Relaxed structures: Fm-3m LiF(100) on Pmna PdP2O6(210)

8 cells of LiF(100) on 1 of PdP2O6(210), with [001] along [001]; the film is strained by +4.6% and −3.0% in the plane and −0.1% along its normal. The learned potential PET-MAD placed the film on the substrate, for up to three pairs of terminations. DFT then relaxed up to 6 Å on each side of the interface, with the rest of the substrate held and the rest of the film rigid, and the same atoms of each slab alone.

The interface (72 F, 72 Li, 60 O, 20 P and 10 Pd atoms), relaxed in r2SCAN+rVV10:
234
Lattice="4.148 0 0 0 15.3867 0 0 0 50.4" pbc="T T F"
O 3.645 0.174 7.099
O 2.579 7.865 7.102
O 1.21 1.699 8.274
O 0.873 9.397 8.279
P 0.17 0.472 8.353
P 1.909 8.164 8.358
O 2.873 3.456 8.872
Pd 1.98 5.273 8.95
O 3.355 11.147 8.889
Pd 0.106 12.961 8.957
O 1.133 7.055 9.082
O 0.948 14.748 9.073
P 2.225 2.192 9.389
P 4.006 9.881 9.396
O 3.31 1.06 9.496
O 2.922 8.748 9.498
O 1.461 2.266 10.688
O 2.866 5.66 10.731
O 0.624 9.95 10.695
O 3.357 13.361 10.728
P 2.071 5.676 12.006
O 1.04 6.885 12
P 0.002 13.37 12.006
O 1.033 14.577 12
O 1.304 4.465 12.435
O 0.77 12.159 12.427
Pd 2.12 2.647 12.53
Pd 4.107 10.338 12.532
O 2.841 0.791 12.712
O 3.381 8.484 12.712
O 3.111 6.07 13.148
P 0 7.276 13.142
O 3.111 13.763 13.148
P 2.074 14.969 13.142
O 2.841 3.107 14.357
O 0.767 7.267 14.425
O 3.381 10.8 14.357
O 1.307 14.96 14.425
P 2.074 3.097 15.64
O 1.037 4.303 15.634
P 0 10.791 15.64
O 1.037 11.997 15.634
O 1.307 1.889 16.07
O 0.767 9.583 16.07
Pd 2.074 0.05 16.207
Pd 0 7.743 16.207
O 3.381 5.903 16.344
O 2.841 13.596 16.344
O 3.111 3.489 16.781
P 0 4.695 16.775
O 3.111 11.182 16.781
P 2.074 12.389 16.775
O 2.841 0.526 17.99
O 3.381 8.219 17.99
O 0.767 4.686 18.057
O 1.307 12.379 18.057
P 2.074 0.516 19.272
O 1.037 1.723 19.266
P 0 8.21 19.272
O 1.037 9.416 19.266
O 0.763 7.001 19.715
O 1.31 14.695 19.715
O 3.363 3.322 19.946
Pd 0.011 5.15 19.856
O 2.859 11.016 19.946
Pd 2.062 12.843 19.856
O 3.113 0.91 20.421
P 4.136 2.125 20.397
O 3.109 8.603 20.421
P 2.086 9.818 20.397
O 0.775 2.167 21.682
O 3.421 5.529 21.669
O 1.298 9.861 21.682
O 2.798 13.222 21.67
O 1.118 6.765 22.825
O 0.953 14.459 22.826
P 0.037 5.625 22.961
P 2.033 13.318 22.962
O 3.321 0.756 23.409
O 2.898 8.45 23.411
Pd 4.107 2.553 23.463
O 0.73 4.392 23.496
Pd 2.112 10.246 23.464
O 1.341 12.085 23.497
P 2.094 7.299 24.015
P 4.124 14.993 24.015
O 3.159 6.096 24.077
O 3.059 13.79 24.078
O 1.328 7.491 25.233
O 0.741 15.186 25.232
F 3.114 3.615 27.207
Li 1.052 7.473 27.242
F 3.093 11.308 27.205
Li 1.007 15.166 27.242
F 1.016 1.746 27.317
F 1.05 5.516 27.333
F 1.044 9.439 27.316
F 1.009 13.21 27.332
Li 3.086 1.686 27.417
Li 1.038 3.634 27.407
Li 3.125 5.56 27.387
F 3.163 7.475 27.351
Li 3.121 9.379 27.417
Li 1.021 11.328 27.406
Li 3.082 13.253 27.386
F 3.046 15.168 27.351
Li 1.02 1.691 29.316
F 3.095 1.719 29.328
F 1.033 3.626 29.33
Li 3.108 3.628 29.344
F 3.115 5.533 29.322
Li 1.042 5.566 29.31
F 1.051 7.477 29.321
Li 3.122 7.47 29.308
Li 1.039 9.384 29.316
F 3.111 9.413 29.327
F 1.026 11.319 29.329
Li 3.099 11.322 29.344
F 3.092 13.226 29.321
Li 1.017 13.26 29.309
F 1.008 15.171 29.321
Li 3.085 15.163 29.307
F 1.026 1.705 31.309
Li 3.099 1.701 31.317
Li 1.031 3.628 31.317
F 3.104 3.627 31.312
F 1.034 5.551 31.307
Li 3.108 5.553 31.315
Li 1.037 7.474 31.305
F 3.111 7.474 31.304
F 1.033 9.398 31.309
Li 3.107 9.395 31.317
Li 1.028 11.322 31.316
F 3.102 11.321 31.311
F 1.024 13.244 31.307
Li 3.098 13.247 31.315
Li 1.022 15.167 31.305
F 3.096 15.167 31.304
Li 1.029 1.704 33.294
F 3.103 1.704 33.294
F 1.029 3.628 33.294
Li 3.103 3.628 33.294
Li 1.029 5.551 33.294
F 3.103 5.551 33.294
F 1.029 7.474 33.294
Li 3.103 7.474 33.294
Li 1.029 9.398 33.294
F 3.103 9.398 33.294
F 1.029 11.321 33.294
Li 3.103 11.321 33.294
Li 1.029 13.244 33.294
F 3.103 13.244 33.294
F 1.029 15.168 33.294
Li 3.103 15.168 33.294
F 1.029 1.704 35.275
Li 3.103 1.704 35.275
Li 1.029 3.628 35.275
F 3.103 3.628 35.275
F 1.029 5.551 35.275
Li 3.103 5.551 35.275
Li 1.029 7.474 35.275
F 3.103 7.474 35.275
F 1.029 9.398 35.275
Li 3.103 9.398 35.275
Li 1.029 11.321 35.275
F 3.103 11.321 35.275
F 1.029 13.244 35.275
Li 3.103 13.244 35.275
Li 1.029 15.168 35.275
F 3.103 15.168 35.275
Li 1.029 1.704 37.257
F 3.103 1.704 37.257
F 1.029 3.628 37.257
Li 3.103 3.628 37.257
Li 1.029 5.551 37.257
F 3.103 5.551 37.257
F 1.029 7.474 37.257
Li 3.103 7.474 37.257
Li 1.029 9.398 37.257
F 3.103 9.398 37.257
F 1.029 11.321 37.257
Li 3.103 11.321 37.257
Li 1.029 13.244 37.257
F 3.103 13.244 37.257
F 1.029 15.168 37.257
Li 3.103 15.168 37.257
F 1.029 1.704 39.238
Li 3.103 1.704 39.238
Li 1.029 3.628 39.238
F 3.103 3.628 39.238
F 1.029 5.551 39.238
Li 3.103 5.551 39.238
Li 1.029 7.474 39.238
F 3.103 7.474 39.238
F 1.029 9.398 39.238
Li 3.103 9.398 39.238
Li 1.029 11.321 39.238
F 3.103 11.321 39.238
F 1.029 13.244 39.238
Li 3.103 13.244 39.238
Li 1.029 15.168 39.238
F 3.103 15.168 39.238
Li 1.04 1.704 41.233
F 3.102 1.704 41.223
F 1.028 3.628 41.223
Li 3.114 3.628 41.233
Li 1.04 5.551 41.233
F 3.102 5.551 41.223
F 1.028 7.474 41.223
Li 3.114 7.474 41.233
Li 1.04 9.398 41.233
F 3.102 9.398 41.223
F 1.028 11.321 41.223
Li 3.114 11.321 41.233
Li 1.04 13.244 41.233
F 3.102 13.244 41.223
F 1.028 15.168 41.223
Li 3.114 15.168 41.233
F 1.03 1.705 43.246
Li 3.107 1.702 43.164
Li 1.033 3.626 43.164
F 3.104 3.628 43.246
Li 3.107 5.549 43.164
F 1.03 5.552 43.246
Li 1.033 7.472 43.164
F 3.104 7.475 43.246
F 1.03 9.398 43.246
Li 3.107 9.396 43.164
Li 1.033 11.319 43.164
F 3.104 11.322 43.246
F 1.03 13.245 43.246
Li 3.107 13.242 43.164
Li 1.033 15.166 43.164
F 3.104 15.168 43.246

The strained slab of Fm-3m LiF(100) alone (72 F and 72 Li atoms), relaxed in r2SCAN+rVV10:
144
Lattice="4.148 0 0 0 15.3867 0 0 0 30.24" pbc="T T F"
F 1.028 1.707 7.166
Li 3.092 1.706 7.225
Li 1.019 3.631 7.226
F 3.102 3.631 7.166
F 1.026 5.554 7.166
Li 3.099 5.554 7.226
Li 1.026 7.477 7.226
F 3.099 7.477 7.165
F 1.023 9.401 7.166
Li 3.106 9.399 7.226
Li 1.029 11.324 7.227
F 3.098 11.324 7.167
F 1.026 13.248 7.167
Li 3.099 13.248 7.226
Li 1.02 15.171 7.227
F 3.102 15.171 7.165
Li 1.025 1.708 9.163
F 3.099 1.708 9.175
F 1.026 3.631 9.175
Li 3.098 3.63 9.162
Li 1.027 5.554 9.162
F 3.099 5.555 9.174
F 1.026 7.478 9.174
Li 3.098 7.477 9.164
Li 1.026 9.4 9.162
F 3.099 9.401 9.174
F 1.025 11.324 9.174
Li 3.1 11.324 9.16
Li 1.024 13.247 9.163
F 3.1 13.248 9.175
F 1.025 15.171 9.175
Li 3.098 15.171 9.164
F 1.026 1.708 11.158
Li 3.095 1.708 11.158
Li 1.021 3.632 11.158
F 3.1 3.631 11.157
F 1.025 5.555 11.157
Li 3.1 5.554 11.157
Li 1.026 7.478 11.157
F 3.099 7.478 11.157
F 1.026 9.401 11.157
Li 3.096 9.402 11.158
Li 1.024 11.324 11.158
F 3.099 11.324 11.157
F 1.027 13.248 11.158
Li 3.094 13.247 11.158
Li 1.015 15.172 11.159
F 3.102 15.172 11.158
Li 1.024 1.708 13.143
F 3.099 1.708 13.143
F 1.024 3.632 13.143
Li 3.099 3.632 13.143
Li 1.024 5.555 13.143
F 3.099 5.555 13.143
F 1.024 7.478 13.143
Li 3.099 7.478 13.143
Li 1.024 9.402 13.143
F 3.099 9.402 13.143
F 1.024 11.325 13.143
Li 3.099 11.325 13.143
Li 1.024 13.248 13.143
F 3.099 13.248 13.143
F 1.024 15.172 13.143
Li 3.099 15.172 13.143
F 1.024 1.708 15.124
Li 3.099 1.708 15.124
Li 1.024 3.632 15.124
F 3.099 3.632 15.124
F 1.024 5.555 15.124
Li 3.099 5.555 15.124
Li 1.024 7.478 15.124
F 3.099 7.478 15.124
F 1.024 9.402 15.124
Li 3.099 9.402 15.124
Li 1.024 11.325 15.124
F 3.099 11.325 15.124
F 1.024 13.248 15.124
Li 3.099 13.248 15.124
Li 1.024 15.172 15.124
F 3.099 15.172 15.124
Li 1.024 1.708 17.105
F 3.099 1.708 17.105
F 1.024 3.632 17.105
Li 3.099 3.632 17.105
Li 1.024 5.555 17.105
F 3.099 5.555 17.105
F 1.024 7.478 17.105
Li 3.099 7.478 17.105
Li 1.024 9.402 17.105
F 3.099 9.402 17.105
F 1.024 11.325 17.105
Li 3.099 11.325 17.105
Li 1.024 13.248 17.105
F 3.099 13.248 17.105
F 1.024 15.172 17.105
Li 3.099 15.172 17.105
F 1.024 1.708 19.087
Li 3.099 1.708 19.087
Li 1.024 3.632 19.087
F 3.099 3.632 19.087
F 1.024 5.555 19.087
Li 3.099 5.555 19.087
Li 1.024 7.478 19.087
F 3.099 7.478 19.087
F 1.024 9.402 19.087
Li 3.099 9.402 19.087
Li 1.024 11.325 19.087
F 3.099 11.325 19.087
F 1.024 13.248 19.087
Li 3.099 13.248 19.087
Li 1.024 15.172 19.087
F 3.099 15.172 19.087
Li 1.035 1.708 21.081
F 3.097 1.708 21.071
F 1.023 3.632 21.071
Li 3.109 3.632 21.081
Li 1.035 5.555 21.081
F 3.097 5.555 21.071
F 1.023 7.478 21.071
Li 3.109 7.478 21.081
Li 1.035 9.402 21.081
F 3.097 9.402 21.071
F 1.023 11.325 21.071
Li 3.109 11.325 21.081
Li 1.035 13.249 21.081
F 3.097 13.248 21.071
F 1.023 15.172 21.071
Li 3.109 15.172 21.081
Li 3.103 1.706 23.013
Li 1.028 3.63 23.013
Li 3.103 5.553 23.013
Li 1.028 7.476 23.013
Li 3.103 9.4 23.013
Li 1.028 11.323 23.013
Li 3.103 13.246 23.013
Li 1.028 15.17 23.013
F 1.026 1.709 23.095
F 3.1 3.632 23.095
F 1.026 5.556 23.095
F 3.1 7.479 23.095
F 1.026 9.402 23.095
F 3.1 11.326 23.095
F 1.026 13.249 23.095
F 3.1 15.172 23.095
